Relaxed crystal structures

Ti2VPd (P42/mmc), relaxed in r2SCAN:
{"group": "P4_2/mmc", "cell": {"a": 4.984, "c": 4.94}, "sites": [["Ti", "4k", 0.2461, 0.5, 0.5], ["V", "2e", 0, 0, 0.25], ["Pd", "2c", 0, 0.5, 0]]}

Ti3TcZn2 (P-3m1), relaxed in r2SCAN:
{"group": "P-3m1", "cell": {"a": 4.395, "c": 5.406}, "sites": [["Tc", "1a", 0, 0, 0], ["Zn", "2d", "1/3", "2/3", 0.3218], ["Ti", "1b", 0, 0, 0.5], ["Ti", "2d", "1/3", "2/3", 0.8316]]}
